Relaxed structures: I41/amd Sn(110) on R-3c AlF3(0001)

6 cells of Sn(110) on 4 of AlF3(0001), with [1-10] along [1-100]; the film is strained by +0.6% and +0.4% in the plane and −0.2% along its normal. The learned potential PET-MAD placed the film on the substrate, for up to three pairs of terminations. DFT then relaxed up to 6 Å on each side of the interface, with the rest of the substrate held and the rest of the film rigid, and the same atoms of each slab alone.

The interface (Al36F108Sn36), relaxed in r2SCAN+rVV10:
180
Lattice="-7.1927 -4.1527 0 4.7951 -8.3054 0 0 0 44.8" pbc="T T F"
F -2.363 -6.903 6.857
F -4.76 -2.751 6.857
F 2.723 -6.011 7.066
F 0.325 -1.858 7.066
F 1.335 -8.228 7.455
F -1.063 -4.075 7.455
Al 2.224 -7.052 8.242
Al -0.174 -2.899 8.242
Al 0.018 -11.042 8.467
Al -2.379 -6.89 8.467
F -1.505 -10.809 9.27
F -1.936 -8.37 9.258
F -3.902 -6.656 9.27
F -4.333 -4.217 9.258
F 0.938 -9.942 9.416
F 2.954 -8.279 9.383
F 0.884 -6.622 9.353
F 3.282 -5.855 9.442
F -1.46 -5.789 9.416
F 0.556 -4.127 9.383
F -1.514 -2.469 9.353
F 0.885 -1.702 9.442
Al -2.476 -9.719 10.396
Al 2.438 -9.647 10.421
Al -4.873 -5.567 10.396
Al 0.04 -5.494 10.421
F -0.981 -9.413 11.407
F -3.338 -8.539 11.442
F -0.502 -6.91 11.438
F -3.378 -5.261 11.407
F -5.736 -4.387 11.442
F -2.9 -2.757 11.438
F -2.875 -11.082 11.474
F 1.448 -8.561 11.46
F -5.272 -6.929 11.474
F 1.463 -5.271 11.474
F -0.949 -4.408 11.46
F -0.934 -1.119 11.474
Al -4.787 -8.306 12.508
Al -0.01 -8.302 12.485
Al -7.184 -4.154 12.508
Al -2.408 -4.149 12.485
F -1.441 -11.346 13.539
F 0.484 -9.69 13.539
F -1.441 -8.033 13.539
F 3.354 -8.033 13.539
F -3.839 -7.194 13.539
F 0.957 -7.194 13.539
F -1.913 -5.537 13.539
F 2.882 -5.537 13.539
F -3.839 -3.88 13.539
F 0.957 -3.88 13.539
F -1.441 -3.041 13.539
F 0.484 -1.384 13.539
Al -2.398 -6.921 14.579
Al 2.398 -6.921 14.579
Al -4.795 -2.768 14.579
Al 0 -2.768 14.579
F -0.957 -9.962 15.619
F -2.882 -8.305 15.619
F 1.913 -8.305 15.619
F -0.957 -6.649 15.619
F 3.839 -6.649 15.619
F -3.354 -5.809 15.619
F 1.441 -5.809 15.619
F -5.28 -4.153 15.619
F -0.485 -4.153 15.619
F -3.354 -2.496 15.619
F 1.441 -2.496 15.619
F -0.957 -1.657 15.619
Al -2.398 -9.69 16.659
Al -4.795 -5.537 16.659
Al 0 -5.537 16.659
Al -2.398 -1.384 16.659
F -1.913 -11.074 17.699
F -3.839 -9.417 17.699
F 0.956 -9.417 17.699
F -1.441 -8.578 17.699
F 3.354 -8.578 17.699
F -4.311 -6.921 17.699
F 0.484 -6.921 17.699
F -6.236 -5.264 17.699
F -1.441 -5.264 17.699
F -3.839 -4.425 17.699
F 0.956 -4.425 17.699
F -1.913 -2.768 17.699
Al 0 -8.305 18.739
Al -2.398 -4.153 18.739
Al 2.398 -4.153 18.739
Al 0 0 18.739
F -0.485 -9.69 19.779
F -3.354 -8.033 19.779
F 1.441 -8.033 19.779
F -0.957 -7.194 19.779
F 3.839 -7.194 19.779
F -2.882 -5.537 19.779
F 1.913 -5.537 19.779
F -5.752 -3.88 19.779
F -0.957 -3.88 19.779
F -3.354 -3.041 19.779
F 1.441 -3.041 19.779
F -0.485 -1.384 19.779
Al -0.01 -11.064 20.821
Al -2.406 -6.916 20.834
Al 2.406 -6.927 20.808
Al 0.001 -2.77 20.825
F -1.472 -10.795 21.85
F 0.952 -9.929 21.837
F 2.928 -8.306 21.844
F 0.955 -6.68 21.809
F -1.957 -8.295 21.908
F -3.853 -6.636 21.89
F -1.425 -5.829 21.875
F 3.335 -5.804 21.875
F 0.478 -4.163 21.857
F -4.343 -4.128 21.878
F -1.455 -2.514 21.853
F 0.951 -1.671 21.897
Al -2.432 -9.703 22.921
Al 2.404 -9.675 22.881
Al 0.055 -5.582 22.891
Al -4.802 -5.498 22.941
F 1.573 -5.289 23.813
F -0.955 -9.498 23.911
F 1.482 -8.528 23.896
F -0.354 -6.965 23.936
F -3.322 -5.198 23.892
F -2.959 -2.748 23.897
F -0.915 -1.188 23.906
F -2.86 -11.077 23.99
F -5.292 -6.875 24.024
F -0.901 -4.527 23.982
F -5.777 -4.429 24.036
F -3.338 -8.618 24.1
Al 0.003 -8.447 24.928
Al -2.315 -4.038 24.914
Al 4.666 -8.344 25.034
Al 2.323 -4.13 25.002
F 3.236 -8.084 25.93
F -1.376 -2.941 25.863
F 0.686 -9.637 25.959
F -1.088 -7.832 26.074
F 1.05 -4.515 26.05
F -2.986 -4.801 26.268
Sn -3.86 -7.303 27.461
Sn -5.935 -4.191 27.494
Sn -2.415 -9.848 27.988
Sn 0.374 -6.455 28.045
Sn 1.926 -9.132 28.061
Sn -1.226 -3.653 28.233
Sn 1.136 -2.427 29.449
Sn -3.919 -3.366 29.601
Sn -2.2 -6.229 29.692
Sn -0.506 -8.88 29.941
Sn 4.051 -8.091 29.87
Sn 2.376 -5.357 29.878
Sn -0.359 -4.739 31.845
Sn -1.896 -2.061 31.824
Sn -1.503 -10.958 31.949
Sn -3.124 -8.142 31.896
Sn 1.238 -7.501 31.909
Sn -4.685 -5.375 31.85
Sn 0.575 -10.209 33.901
Sn -1.023 -7.44 33.901
Sn 3.372 -6.748 33.901
Sn -2.622 -4.672 33.901
Sn 1.774 -3.98 33.901
Sn 0.175 -1.211 33.901
Sn -2.414 -9.175 36.023
Sn 1.982 -8.483 36.023
Sn -4.012 -6.407 36.023
Sn 0.383 -5.715 36.023
Sn -5.611 -3.638 36.023
Sn -1.215 -2.946 36.023
Sn -0.22 -8.815 37.998
Sn 4.175 -8.123 37.998
Sn -1.819 -6.047 37.998
Sn 2.577 -5.355 37.998
Sn -3.417 -3.278 37.998
Sn 0.978 -2.586 37.998

The strained slab of I41/amd Sn(110) alone (Sn36), relaxed in r2SCAN+rVV10:
36
Lattice="-7.1927 -4.1527 0 4.7951 -8.3054 0 0 0 24" pbc="T T F"
Sn -2.573 -9.786 6.865
Sn 1.821 -9.095 6.863
Sn -4.171 -7.019 6.865
Sn 0.224 -6.326 6.865
Sn -5.771 -4.251 6.864
Sn -1.375 -3.559 6.863
Sn -0.61 -8.698 8.812
Sn 3.787 -8.011 8.81
Sn -2.208 -5.93 8.812
Sn 2.189 -5.242 8.812
Sn -3.808 -3.162 8.81
Sn 0.59 -2.474 8.81
Sn -1.622 -10.934 10.984
Sn -3.22 -8.165 10.984
Sn 1.174 -7.469 10.984
Sn -4.819 -5.397 10.983
Sn -0.425 -4.7 10.984
Sn -2.023 -1.932 10.983
Sn 0.444 -10.069 13.005
Sn -1.154 -7.301 13.005
Sn 3.241 -6.609 13.005
Sn -2.752 -4.532 13.005
Sn 1.643 -3.84 13.005
Sn 0.045 -1.072 13.005
Sn -2.545 -9.036 15.126
Sn 1.851 -8.344 15.126
Sn -4.143 -6.268 15.126
Sn 0.253 -5.575 15.126
Sn -5.741 -3.499 15.126
Sn -1.346 -2.807 15.126
Sn -0.351 -8.676 17.101
Sn 4.044 -7.984 17.101
Sn -1.95 -5.907 17.101
Sn 2.446 -5.215 17.101
Sn -3.548 -3.139 17.101
Sn 0.848 -2.447 17.101

The interface (Al36F108Sn36), relaxed in r2SCAN+rVV10:
180
Lattice="-7.1927 -4.1527 0 4.7951 -8.3054 0 0 0 48" pbc="T T F"
F 2.424 -6.735 7.418
F 0.027 -2.582 7.418
Al 2.452 -6.866 9.043
Al 0.054 -2.714 9.043
F -1.604 -10.5 9.695
F -4.001 -6.348 9.695
F -3.897 -9.733 9.844
F 1.041 -9.726 9.766
F 3.098 -8.257 9.803
F 0.938 -6.662 9.811
F -6.295 -5.58 9.844
F -1.356 -5.573 9.766
F 0.7 -4.105 9.803
F -1.46 -2.51 9.811
Al 2.319 -9.668 10.841
Al -0.079 -5.516 10.841
Al -2.411 -9.765 10.945
Al -4.809 -5.612 10.945
F -0.968 -9.345 11.878
F -3.328 -8.533 11.875
F -0.512 -6.893 11.916
F 1.435 -5.284 11.89
F -3.366 -5.192 11.878
F -5.726 -4.38 11.875
F -2.909 -2.741 11.916
F -0.963 -1.131 11.89
F -2.954 -11.094 11.952
F 1.491 -8.493 11.956
F -5.352 -6.941 11.952
F -0.906 -4.34 11.956
Al 0.009 -8.269 12.948
Al -2.388 -4.117 12.948
Al 2.387 -4.186 12.956
Al -0.01 -0.033 12.956
F -1.446 -11.362 13.984
F 0.466 -9.684 13.981
F 3.354 -8.067 14.019
F -1.442 -8.03 14
F -3.843 -7.209 13.984
F 0.946 -7.163 14.016
F 2.913 -5.56 13.974
F -1.932 -5.532 13.981
F -3.839 -3.878 14
F 0.956 -3.914 14.019
F -1.452 -3.01 14.016
F 0.515 -1.407 13.974
Al -2.398 -6.921 15.043
Al 2.398 -6.921 15.043
Al -4.795 -2.768 15.043
Al 0 -2.768 15.043
F -0.957 -9.962 16.083
F -2.882 -8.305 16.083
F 1.913 -8.305 16.083
F -0.957 -6.649 16.083
F 3.839 -6.649 16.083
F -3.354 -5.809 16.083
F 1.441 -5.809 16.083
F -5.28 -4.153 16.083
F -0.485 -4.153 16.083
F -3.354 -2.496 16.083
F 1.441 -2.496 16.083
F -0.957 -1.657 16.083
Al -2.398 -9.69 17.123
Al -4.795 -5.537 17.123
Al 0 -5.537 17.123
Al -2.398 -1.384 17.123
F -1.913 -11.074 18.163
F -3.839 -9.417 18.163
F 0.956 -9.417 18.163
F -1.441 -8.578 18.163
F 3.354 -8.578 18.163
F -4.311 -6.921 18.163
F 0.484 -6.921 18.163
F -6.236 -5.264 18.163
F -1.441 -5.264 18.163
F -3.839 -4.425 18.163
F 0.956 -4.425 18.163
F -1.913 -2.768 18.163
Al 0 -8.305 19.203
Al -2.398 -4.153 19.203
Al 2.398 -4.153 19.203
Al 0 0 19.203
F -0.485 -9.69 20.243
F -3.354 -8.033 20.243
F 1.441 -8.033 20.243
F -0.957 -7.194 20.243
F 3.839 -7.194 20.243
F -2.882 -5.537 20.243
F 1.913 -5.537 20.243
F -5.752 -3.88 20.243
F -0.957 -3.88 20.243
F -3.354 -3.041 20.243
F 1.441 -3.041 20.243
F -0.485 -1.384 20.243
Al -2.398 -6.921 21.283
Al 2.398 -6.921 21.283
Al -4.795 -2.768 21.283
Al 0 -2.768 21.283
F -1.455 -10.807 22.311
F -1.917 -8.317 22.294
F 0.938 -6.686 22.317
F -3.831 -6.642 22.319
F -6.244 -5.777 22.273
F -1.431 -5.803 22.329
F 3.33 -5.8 22.33
F -4.292 -4.156 22.308
F 0.522 -4.161 22.278
F 0.966 -9.992 22.37
F 2.841 -8.298 22.393
F -1.424 -2.496 22.372
Al -4.814 -5.539 23.343
Al 0.05 -5.522 23.332
Al -2.413 -9.691 23.366
Al -2.402 -1.404 23.436
F -0.935 -9.407 24.323
F -5.383 -6.947 24.298
F -5.771 -4.426 24.341
F -0.882 -4.359 24.343
F -2.936 -11.061 24.412
F -3.313 -8.508 24.387
F -0.542 -6.852 24.418
F 1.507 -5.285 24.362
F -3.397 -5.25 24.435
F -2.915 -2.824 24.496
F -0.984 -1.078 24.491
F 1.384 -8.684 24.57
Al -4.753 -8.216 25.421
Al -0.142 -8.238 25.419
Al -2.285 -4.245 25.389
Al -2.297 -12.385 25.494
F 2.984 -5.484 26.436
F 0.803 -4.138 26.39
F -1.388 -11.377 26.465
F 0.952 -7.171 26.461
F -4.216 -7.078 26.523
F -1.564 -2.944 26.515
F 0.537 -1.431 26.485
F 3.398 -8.107 26.639
F -2.004 -5.348 26.589
F -1.049 -8.601 26.74
Al 0.018 -2.875 27.226
Al 2.423 -6.853 27.272
F 0.11 -2.974 28.845
F 2.243 -6.619 28.868
Sn 0.642 -9.001 30.347
Sn -3.8 -7.547 30.315
Sn -1.002 -6.213 30.321
Sn -2.183 -10.322 30.36
Sn -5.436 -4.764 30.354
Sn -2.601 -3.431 30.381
Sn 2.799 -7.569 32.138
Sn 1.197 -4.805 32.101
Sn -0.398 -2.034 32.139
Sn 0.001 -11.031 32.533
Sn -1.579 -8.25 32.523
Sn -3.22 -5.521 32.53
Sn -4.036 -8.477 34.445
Sn -0.769 -5.26 34.443
Sn -2.45 -11.244 34.469
Sn 0.84 -8.021 34.463
Sn -5.65 -5.714 34.473
Sn -2.361 -2.493 34.463
Sn -0.791 -9.651 36.483
Sn 3.604 -8.959 36.483
Sn -2.39 -6.882 36.483
Sn 2.006 -6.19 36.483
Sn -3.988 -4.114 36.483
Sn 0.407 -3.422 36.483
Sn -2.989 -9.987 38.604
Sn 1.406 -9.295 38.604
Sn -4.588 -7.219 38.604
Sn -0.192 -6.527 38.604
Sn -6.186 -4.451 38.604
Sn -1.791 -3.758 38.604
Sn 0.018 -11.037 40.579
Sn -1.581 -8.268 40.579
Sn 2.815 -7.576 40.579
Sn -3.179 -5.5 40.579
Sn 1.217 -4.807 40.579
Sn -0.382 -2.039 40.579
